Relaxed structures from a DFT study of CHF3 adsorbed on bare α-Al2O3(0001)

They can include metastable forms and reference structures, such as a clean host or a free molecule. Learned potentials proposed many of the starting structures, and made any amorphous part.

A slab (Al56CF3HO84), relaxed in r2SCAN+rVV10 with the first 35 atoms held:
145
Lattice="12.5758 0 0 -6.2879 10.891 0 0 0 24" pbc="T T F"
Al 0.001 0 5
Al 8.085 1.556 5
Al 3.594 3.112 5
Al -0.897 4.668 5
Al 7.187 6.224 5
Al 2.696 7.78 5
Al -1.796 9.335 5
O 11.002 0.59 5.137
O 1.299 1.069 5.137
O 3.871 1.453 5.137
O 6.511 2.146 5.137
O 9.383 2.625 5.137
O -0.621 3.009 5.137
O 2.019 3.702 5.137
O 4.892 4.181 5.137
O 7.464 4.565 5.137
O -2.472 5.258 5.137
O 0.401 5.737 5.137
O 2.972 6.121 5.137
O 5.612 6.814 5.137
O -4.091 7.293 5.137
O -1.519 7.677 5.137
O 1.121 8.369 5.137
O 3.994 8.848 5.137
O 6.565 9.233 5.137
O -3.37 9.925 5.137
O -0.498 10.404 5.137
O 2.074 10.789 5.137
Al 5.391 1.038 6.002
Al 0.899 2.594 6.002
Al 8.984 4.149 6.002
Al 4.492 5.705 6.002
Al 0.001 7.261 6.002
Al -4.49 8.817 6.002
Al 3.594 10.373 6.002
Al 2.695 0.52 6.284
Al 10.781 2.074 6.284
Al 6.289 3.631 6.284
Al 1.797 5.186 6.283
Al -2.694 6.742 6.283
Al 5.392 8.299 6.284
Al 0.899 9.855 6.284
O 4.278 0.063 7.282
O 6.791 0.562 7.282
O 9.593 0.933 7.282
O -0.216 1.617 7.279
O 2.301 2.115 7.278
O 5.102 2.494 7.285
O 7.869 3.174 7.282
O 10.381 3.673 7.276
O 0.612 4.047 7.278
O 3.383 4.733 7.279
O 5.894 5.229 7.283
O 8.696 5.601 7.28
O -1.112 6.285 7.28
O 1.406 6.786 7.285
O 4.204 7.158 7.285
O 6.971 7.838 7.284
O -3.088 8.339 7.283
O -0.286 8.713 7.283
O 2.479 9.398 7.283
O 4.995 9.896 7.282
O -4.778 10.264 7.278
Al 0.005 0.002 8.176
Al 8.085 1.557 8.177
Al 3.587 3.113 8.174
Al -0.899 4.662 8.17
Al 7.192 6.221 8.178
Al 2.697 7.784 8.18
Al -1.797 9.337 8.177
Al 5.389 1.04 8.584
Al 0.897 2.591 8.602
Al 8.986 4.147 8.583
Al 4.495 5.706 8.571
Al -0.001 7.26 8.578
Al -4.491 8.817 8.584
Al 3.596 10.376 8.584
O 8.373 0.103 9.48
O 11.176 0.478 9.48
O 1.113 0.961 9.463
O 3.881 1.664 9.477
O 6.683 2.034 9.48
O 9.2 2.532 9.481
O -0.623 3.222 9.458
O 2.208 3.597 9.456
O 4.706 4.105 9.498
O 7.478 4.771 9.476
O -2.299 5.144 9.476
O 0.218 5.646 9.472
O 2.992 6.319 9.492
O 5.778 6.696 9.489
O 8.301 7.197 9.478
O -1.504 7.882 9.481
O 1.292 8.248 9.489
O 3.806 8.756 9.479
O 6.577 9.436 9.479
O -3.198 9.812 9.48
O -0.683 10.313 9.479
Al 2.683 0.53 10.477
Al 10.795 2.076 10.478
Al 6.293 3.628 10.48
Al 1.788 5.169 10.453
Al -2.69 6.738 10.475
Al 5.393 8.307 10.479
Al 0.898 9.858 10.478
Al -0.891 4.654 10.747
Al 0.006 0.014 10.758
Al 8.092 1.556 10.759
Al 3.576 3.103 10.757
Al 7.197 6.223 10.761
Al 2.693 7.778 10.767
Al -1.8 9.341 10.758
O 6.966 0.451 11.623
O 9.61 1.141 11.624
O -0.387 1.533 11.622
O 2.448 2.01 11.608
O 5.105 2.698 11.623
O 7.689 3.078 11.626
O -2.01 3.558 11.629
O 0.633 4.225 11.585
O 3.186 4.633 11.644
O 6.081 5.11 11.621
Al 4.503 5.703 11.639
O 8.714 5.806 11.624
O -1.291 6.181 11.617
O 1.574 6.657 11.635
O 4.216 7.367 11.621
O 6.791 7.748 11.622
O -2.914 8.226 11.622
O -0.278 8.924 11.621
O 2.296 9.304 11.627
O 5.173 9.788 11.622
O -4.767 10.477 11.628
O -2.2 10.866 11.622
Al -0.003 7.263 11.724
Al 5.39 1.04 11.755
Al 8.989 4.146 11.758
Al -4.489 8.818 11.758
Al 3.597 10.373 11.758
Al 0.892 2.585 11.994
H 2.014 4.676 13.414
F 1.018 2.941 13.899
C 1.469 4.275 14.271
F 0.377 4.936 14.577
F 2.196 4.079 15.349

A slab (Al56CF3HO84), relaxed in r2SCAN+rVV10 with the first 35 atoms held:
145
Lattice="12.5758 0 0 -6.2879 10.891 0 0 0 24" pbc="T T F"
Al 0.001 0 5
Al 8.085 1.556 5
Al 3.594 3.112 5
Al -0.897 4.668 5
Al 7.187 6.224 5
Al 2.696 7.78 5
Al -1.796 9.335 5
O 11.002 0.59 5.137
O 1.299 1.069 5.137
O 3.871 1.453 5.137
O 6.511 2.146 5.137
O 9.383 2.625 5.137
O -0.621 3.009 5.137
O 2.019 3.702 5.137
O 4.892 4.181 5.137
O 7.464 4.565 5.137
O -2.472 5.258 5.137
O 0.401 5.737 5.137
O 2.972 6.121 5.137
O 5.612 6.814 5.137
O -4.091 7.293 5.137
O -1.519 7.677 5.137
O 1.121 8.369 5.137
O 3.994 8.848 5.137
O 6.565 9.233 5.137
O -3.37 9.925 5.137
O -0.498 10.404 5.137
O 2.074 10.789 5.137
Al 5.391 1.038 6.002
Al 0.899 2.594 6.002
Al 8.984 4.149 6.002
Al 4.492 5.705 6.002
Al 0.001 7.261 6.002
Al -4.49 8.817 6.002
Al 3.594 10.373 6.002
Al 2.696 0.52 6.284
Al 10.782 2.074 6.283
Al 6.288 3.631 6.284
Al 1.797 5.185 6.284
Al -2.694 6.743 6.284
Al 5.391 8.298 6.284
Al 0.898 9.854 6.284
O 4.278 0.062 7.282
O 6.793 0.559 7.283
O 9.591 0.936 7.285
O -0.216 1.618 7.279
O 2.302 2.116 7.279
O 5.103 2.49 7.282
O 7.87 3.174 7.285
O 10.38 3.675 7.28
O 0.613 4.046 7.278
O 3.383 4.733 7.278
O 5.897 5.229 7.283
O 8.695 5.601 7.283
O -1.116 6.283 7.285
O 1.401 6.784 7.282
O 4.205 7.159 7.283
O 6.972 7.842 7.28
O -3.088 8.339 7.282
O -0.288 8.712 7.282
O 2.48 9.398 7.283
O 4.995 9.897 7.28
O -4.777 10.265 7.277
Al 0.007 0.002 8.17
Al 8.081 1.555 8.18
Al 3.591 3.115 8.176
Al -0.895 4.662 8.174
Al 7.188 6.229 8.178
Al 2.695 7.778 8.177
Al -1.796 9.335 8.177
Al 5.387 1.038 8.584
Al 0.903 2.593 8.602
Al 8.982 4.151 8.571
Al 4.493 5.705 8.584
Al 0 7.258 8.584
Al -4.49 8.82 8.583
Al 3.596 10.372 8.578
O 8.381 0.107 9.489
O 11.172 0.477 9.473
O 1.116 0.961 9.459
O 3.881 1.66 9.48
O 6.686 2.03 9.479
O 9.202 2.543 9.493
O -0.624 3.226 9.457
O 2.206 3.595 9.463
O 4.71 4.09 9.479
O 7.483 4.767 9.489
O -2.313 5.135 9.499
O 0.213 5.641 9.478
O 2.984 6.327 9.48
O 5.787 6.701 9.478
O 8.3 7.202 9.476
O -1.508 7.882 9.481
O 1.293 8.255 9.479
O 3.809 8.759 9.481
O 6.577 9.439 9.476
O -3.197 9.813 9.481
O -0.681 10.311 9.48
Al 2.687 0.531 10.479
Al 10.801 2.075 10.453
Al 6.28 3.629 10.479
Al 1.795 5.17 10.477
Al -2.693 6.748 10.481
Al 5.392 8.304 10.476
Al 0.897 9.851 10.479
Al 0.01 0.013 10.747
Al 8.088 1.555 10.767
Al 3.58 3.11 10.758
Al -0.88 4.657 10.757
Al 7.183 6.233 10.761
Al 2.693 7.773 10.758
Al -1.798 9.341 10.759
O 6.965 0.448 11.627
O 9.619 1.146 11.636
O -0.38 1.547 11.585
O 2.461 2.01 11.622
O 5.107 2.697 11.622
O 7.683 3.08 11.621
O -2.01 3.554 11.645
O 0.63 4.226 11.609
Al 8.981 4.16 11.638
O 3.193 4.635 11.628
O 6.066 5.119 11.622
O 8.705 5.822 11.621
O -1.293 6.184 11.623
O 1.573 6.664 11.622
O 4.216 7.366 11.622
O 6.786 7.756 11.624
O -2.915 8.232 11.626
O -0.278 8.919 11.623
O 2.293 9.3 11.622
O 5.176 9.794 11.617
O -4.769 10.483 11.629
O -2.198 10.863 11.624
Al 3.594 10.369 11.725
Al 5.389 1.04 11.758
Al 4.491 5.706 11.758
Al 0 7.259 11.755
Al -4.49 8.823 11.759
Al 0.911 2.591 11.994
H 11.116 2.519 13.42
F 0.541 2.524 13.901
C -0.838 2.253 14.278
F 11.709 0.98 14.596
F -1.03 2.991 15.349

A slab (Al56CF3HO84), relaxed in r2SCAN+rVV10 with the first 35 atoms held:
145
Lattice="12.5758 0 0 -6.2879 10.891 0 0 0 24" pbc="T T F"
Al 0.001 0 5
Al 8.085 1.556 5
Al 3.594 3.112 5
Al -0.897 4.668 5
Al 7.187 6.224 5
Al 2.696 7.78 5
Al -1.796 9.335 5
O 11.002 0.59 5.137
O 1.299 1.069 5.137
O 3.871 1.453 5.137
O 6.511 2.146 5.137
O 9.383 2.625 5.137
O -0.621 3.009 5.137
O 2.019 3.702 5.137
O 4.892 4.181 5.137
O 7.464 4.565 5.137
O -2.472 5.258 5.137
O 0.401 5.737 5.137
O 2.972 6.121 5.137
O 5.612 6.814 5.137
O -4.091 7.293 5.137
O -1.519 7.677 5.137
O 1.121 8.369 5.137
O 3.994 8.848 5.137
O 6.565 9.233 5.137
O -3.37 9.925 5.137
O -0.498 10.404 5.137
O 2.074 10.789 5.137
Al 5.391 1.038 6.002
Al 0.899 2.594 6.002
Al 8.984 4.149 6.002
Al 4.492 5.705 6.002
Al 0.001 7.261 6.002
Al -4.49 8.817 6.002
Al 3.594 10.373 6.002
Al 2.696 0.52 6.284
Al 10.782 2.074 6.283
Al 6.288 3.631 6.284
Al 1.798 5.185 6.284
Al -2.694 6.743 6.284
Al 5.391 8.298 6.283
Al 0.898 9.854 6.284
O 4.278 0.062 7.282
O 6.793 0.559 7.283
O 9.591 0.936 7.285
O -0.216 1.618 7.278
O 2.302 2.116 7.279
O 5.103 2.49 7.282
O 7.87 3.174 7.285
O 10.38 3.675 7.279
O 0.613 4.046 7.278
O 3.383 4.733 7.278
O 5.898 5.229 7.283
O 8.695 5.601 7.283
O -1.116 6.283 7.285
O 1.401 6.784 7.282
O 4.205 7.159 7.283
O 6.972 7.842 7.28
O -3.088 8.339 7.282
O -0.288 8.712 7.282
O 2.48 9.398 7.283
O 4.995 9.897 7.28
O -4.777 10.265 7.276
Al 0.007 0.002 8.17
Al 8.081 1.555 8.18
Al 3.591 3.115 8.176
Al -0.894 4.662 8.174
Al 7.187 6.229 8.178
Al 2.695 7.778 8.177
Al -1.796 9.335 8.177
Al 5.387 1.038 8.584
Al 0.903 2.593 8.602
Al 8.982 4.151 8.57
Al 4.493 5.705 8.584
Al 0 7.258 8.584
Al -4.49 8.82 8.583
Al 3.596 10.372 8.578
O 8.381 0.107 9.488
O 11.172 0.477 9.472
O 1.117 0.961 9.458
O 3.881 1.66 9.48
O 6.685 2.029 9.478
O 9.202 2.543 9.493
O -0.624 3.226 9.456
O 2.206 3.595 9.463
O 4.711 4.09 9.479
O 7.484 4.767 9.489
O -2.314 5.135 9.499
O 0.213 5.641 9.477
O 2.984 6.327 9.48
O 5.788 6.701 9.478
O 8.3 7.202 9.476
O -1.508 7.882 9.48
O 1.293 8.255 9.479
O 3.809 8.759 9.481
O 6.577 9.439 9.476
O -3.197 9.813 9.481
O -0.681 10.311 9.48
Al 2.687 0.531 10.478
Al 10.801 2.075 10.453
Al 6.28 3.629 10.479
Al 1.795 5.17 10.477
Al -2.693 6.748 10.481
Al 5.392 8.304 10.476
Al 0.897 9.852 10.478
Al 0.01 0.013 10.747
Al 8.088 1.555 10.767
Al 3.58 3.11 10.758
Al -0.88 4.657 10.757
Al 7.183 6.233 10.761
Al 2.693 7.773 10.758
Al -1.798 9.341 10.759
O 6.965 0.448 11.627
O 9.619 1.146 11.635
O -0.38 1.547 11.584
O 2.461 2.01 11.622
O 5.107 2.697 11.622
O 7.683 3.079 11.621
O -2.01 3.554 11.645
O 0.63 4.226 11.609
Al 8.98 4.16 11.635
O 3.193 4.635 11.628
O 6.066 5.119 11.622
O 8.705 5.823 11.621
O -1.293 6.184 11.623
O 1.573 6.664 11.622
O 4.216 7.366 11.622
O 6.786 7.756 11.624
O -2.915 8.232 11.626
O -0.278 8.919 11.623
O 2.294 9.3 11.621
O 5.176 9.794 11.617
O -4.769 10.483 11.629
O -2.198 10.864 11.624
Al 3.594 10.369 11.727
Al 5.389 1.04 11.759
Al 4.491 5.706 11.758
Al 0 7.259 11.755
Al -4.49 8.824 11.759
Al 0.911 2.591 11.995
H -1.46 2.529 13.414
F 0.54 2.524 13.901
C -0.842 2.257 14.273
F 11.7 0.982 14.584
F -1.033 2.99 15.348

A slab (Al56CF3HO84), relaxed in r2SCAN+rVV10 with the first 35 atoms held:
145
Lattice="12.5758 0 0 -6.2879 10.891 0 0 0 24" pbc="T T F"
Al 0.001 0 5
Al 8.085 1.556 5
Al 3.594 3.112 5
Al -0.897 4.668 5
Al 7.187 6.224 5
Al 2.696 7.78 5
Al -1.796 9.335 5
O 11.002 0.59 5.137
O 1.299 1.069 5.137
O 3.871 1.453 5.137
O 6.511 2.146 5.137
O 9.383 2.625 5.137
O -0.621 3.009 5.137
O 2.019 3.702 5.137
O 4.892 4.181 5.137
O 7.464 4.565 5.137
O -2.472 5.258 5.137
O 0.401 5.737 5.137
O 2.972 6.121 5.137
O 5.612 6.814 5.137
O -4.091 7.293 5.137
O -1.519 7.677 5.137
O 1.121 8.369 5.137
O 3.994 8.848 5.137
O 6.565 9.233 5.137
O -3.37 9.925 5.137
O -0.498 10.404 5.137
O 2.074 10.789 5.137
Al 5.391 1.038 6.002
Al 0.899 2.594 6.002
Al 8.984 4.149 6.002
Al 4.492 5.705 6.002
Al 0.001 7.261 6.002
Al -4.49 8.817 6.002
Al 3.594 10.373 6.002
Al 2.697 0.52 6.284
Al 10.78 2.075 6.284
Al 6.288 3.632 6.284
Al 1.799 5.186 6.284
Al -2.694 6.742 6.284
Al 5.389 8.297 6.283
Al 0.899 9.854 6.283
O 4.276 0.059 7.284
O 6.793 0.56 7.282
O 9.595 0.934 7.283
O -0.216 1.619 7.283
O 2.301 2.116 7.282
O 5.103 2.485 7.278
O 7.871 3.175 7.282
O 10.384 3.674 7.282
O 0.61 4.045 7.282
O 3.378 4.729 7.279
O 5.894 5.227 7.278
O 8.695 5.606 7.285
O -1.114 6.285 7.282
O 1.398 6.785 7.277
O 4.205 7.159 7.279
O 6.976 7.845 7.28
O -3.088 8.341 7.283
O -0.287 8.713 7.28
O 2.481 9.397 7.28
O 4.999 9.898 7.285
O -4.779 10.269 7.285
Al 0.003 0.005 8.18
Al 8.084 1.558 8.177
Al 3.598 3.113 8.176
Al -0.897 4.669 8.177
Al 7.18 6.225 8.174
Al 2.694 7.774 8.17
Al -1.791 9.333 8.178
Al 5.39 1.038 8.584
Al 0.902 2.596 8.584
Al 8.982 4.152 8.584
Al 4.49 5.703 8.602
Al 0.003 7.259 8.583
Al -4.488 8.817 8.571
Al 3.593 10.372 8.578
O 8.377 0.103 9.481
O 11.174 0.469 9.488
O 1.111 0.976 9.478
O 3.882 1.657 9.479
O 6.683 2.033 9.48
O 9.199 2.534 9.479
O -0.609 3.215 9.48
O 2.193 3.59 9.48
O 4.707 4.073 9.463
O 7.475 4.776 9.477
O -2.3 5.146 9.48
O 0.217 5.643 9.481
O 2.97 6.333 9.459
O 5.802 6.709 9.457
O 8.3 7.217 9.499
O -1.504 7.883 9.476
O 1.294 8.256 9.476
O 3.811 8.758 9.473
O 6.585 9.431 9.493
O -3.205 9.807 9.489
O -0.682 10.309 9.478
Al 2.699 0.527 10.479
Al 10.78 2.078 10.478
Al 6.276 3.642 10.477
Al 1.812 5.188 10.478
Al -2.689 6.739 10.481
Al 5.38 8.28 10.453
Al 0.904 9.85 10.476
Al 2.703 7.766 10.747
Al 12.574 -0.001 10.766
Al 8.081 1.562 10.758
Al 3.599 3.126 10.757
Al -0.891 4.668 10.759
Al 7.169 6.214 10.757
Al -1.786 9.335 10.761
O 6.967 0.446 11.622
O 9.604 1.144 11.622
O -0.399 1.525 11.627
O 2.478 2.009 11.622
O 5.114 2.698 11.628
O 7.681 3.086 11.622
O -2.017 3.562 11.623
O 0.627 4.253 11.624
O 3.206 4.644 11.622
O 6.041 5.122 11.609
O 8.698 5.809 11.623
O -1.293 6.19 11.626
O 1.584 6.67 11.629
O 4.226 7.337 11.585
O 6.78 7.745 11.645
O -2.902 8.222 11.621
Al -4.479 8.815 11.636
O -0.268 8.917 11.624
O 2.302 9.293 11.617
O 5.167 9.769 11.635
O -4.766 10.479 11.621
O -2.192 10.859 11.622
Al 3.591 10.374 11.728
Al 5.392 1.039 11.758
Al 0.902 2.594 11.759
Al 8.983 4.151 11.755
Al 0.007 7.258 11.759
Al 4.484 5.696 11.994
H 5.623 7.771 13.417
F 4.61 6.045 13.9
C 5.08 7.37 14.277
F 3.999 8.042 14.598
F 5.815 7.16 15.346
